Relaxed structures: GaAs0.25Sb0.75/In0.1875Al0.8125As0.75Sb0.25 on In0.75Al0.25As(001)

Each layer is strained to the substrate's lattice, and an alloy is one quasirandom cell.

Bulk GaAs0.25Sb0.75, strained in its (001) plane (4 As, 16 Ga and 12 Sb atoms), relaxed in r2SCAN+rVV10:
32
Lattice="8.4584 0 0 0 8.4584 0 0 0 12.0128" pbc="T T T"
Ga 0.004 4.128 0.673
Ga 4.223 4.114 0.697
Ga 0.087 0.097 0.753
Ga 4.135 0.111 0.779
As 2.093 0.063 2.223
Sb 6.358 0.051 2.229
Sb 2.097 4.192 2.229
Sb 6.359 4.177 2.228
Ga 2.108 6.451 3.62
Ga 2.027 2.032 3.748
Ga 6.345 6.346 3.703
Ga 6.444 2.11 3.835
As 0.023 2.096 5.23
Sb 4.217 2.097 5.23
Sb 0.017 6.359 5.227
Sb 4.209 6.363 5.227
Ga 0.001 0.108 6.698
Ga 0.018 4.118 6.679
Ga 4.231 0.017 6.787
Ga 4.215 4.212 6.758
Sb 2.096 0.049 8.285
Sb 6.365 0.048 8.286
Sb 2.099 4.175 8.285
Sb 6.362 4.179 8.284
Ga 2.098 6.341 9.732
Ga 6.359 6.356 9.761
Ga 2.115 2.111 9.919
Ga 6.342 2.097 9.938
As 0.016 2.095 11.291
As 4.211 2.095 11.295
Sb 0.017 6.357 11.291
Sb 4.211 6.357 11.288

A superlattice of the two layers (19 Al, 24 As, 24 Ga, 5 In and 24 Sb atoms), relaxed in r2SCAN:
96
Lattice="8.4584 0 0 0 8.4584 0 0 0 35.2449" pbc="T T T"
Ga 0.04 4.267 0.668
Ga 0.083 8.408 0.716
Ga 4.196 4.35 0.797
Ga 4.132 8.338 0.835
Sb 6.388 4.254 2.237
As 2.069 8.424 2.237
Sb 6.376 8.417 2.241
Sb 2.072 4.259 2.299
Ga 2.025 2.008 3.705
Ga 2.074 6.455 3.736
Ga 6.446 2.105 3.762
Ga 6.378 6.337 3.806
As 0.016 2.086 5.201
Sb 4.223 2.09 5.194
Sb 0.015 6.359 5.341
Sb 4.212 6.361 5.276
Ga 8.457 0.138 6.736
Ga 0.018 4.082 6.705
Ga 4.234 0.034 6.796
Ga 4.215 4.19 6.766
Sb 2.104 0.06 8.305
Sb 6.357 0.062 8.306
Sb 2.103 4.163 8.304
Sb 6.357 4.168 8.301
Ga 2.1 6.341 9.753
Ga 6.359 6.36 9.769
Ga 2.119 2.111 9.942
Ga 6.339 2.097 9.957
As 0.014 2.094 11.298
As 4.215 2.094 11.304
Sb 0.012 6.364 11.313
Sb 4.219 6.361 11.313
Ga 4.238 4.1 12.72
Ga 8.448 4.118 12.691
Ga 0.087 0.114 12.793
Ga 4.138 0.131 12.812
Sb 2.1 4.177 14.215
As 2.098 0.092 14.259
Sb 6.355 0.085 14.272
Sb 6.359 4.153 14.27
Ga 2.118 6.436 15.573
Ga 6.333 6.353 15.686
Ga 2.032 2.07 15.804
Ga 6.448 2.113 15.94
Sb 0.031 6.351 17.149
Sb 4.192 6.35 17.191
As 0.052 2.129 17.338
Sb 4.198 2.124 17.341
Al 0.096 0.044 18.674
Al 0.024 4.211 18.729
Al 4.116 8.418 18.814
Al 4.213 4.285 18.856
As 2.075 4.346 20.137
As 6.388 4.34 20.137
As 2.059 8.337 20.157
Sb 6.381 8.374 20.175
In 2.038 2.119 21.552
Al 2.073 6.328 21.629
In 6.45 2.221 21.707
Al 6.379 6.245 21.726
As 4.194 6.316 23.019
As 0.032 6.317 23.084
As 0.077 2.125 23.281
Sb 4.183 2.121 23.26
Al 0.102 4.271 24.526
Al 0.087 8.404 24.505
Al 4.123 4.388 24.579
Al 4.138 8.283 24.556
Sb 6.353 4.249 26.027
As 2.098 4.361 25.953
As 2.1 8.326 25.951
Sb 6.353 8.434 26.026
In 2.119 2.131 27.388
Al 2.097 6.327 27.415
Al 6.338 2.114 27.6
Al 6.355 6.343 27.601
As 0.052 6.326 28.829
As 4.175 6.328 28.827
As 4.264 2.135 28.969
As 8.42 2.135 28.965
Al 0.102 8.402 30.178
Al 4.119 8.415 30.191
Al 0.007 4.297 30.266
Al 4.219 4.283 30.276
As 2.105 4.348 31.598
As 6.351 4.37 31.623
As 2.103 8.334 31.602
Sb 6.348 8.335 31.605
In 2.043 2.115 32.994
In 6.438 2.193 33.099
Al 2.115 6.33 33.095
Al 6.338 6.268 33.223
As 0.04 6.335 34.503
As 4.186 6.339 34.556
As 0.05 2.108 34.675
Sb 4.2 2.112 34.692
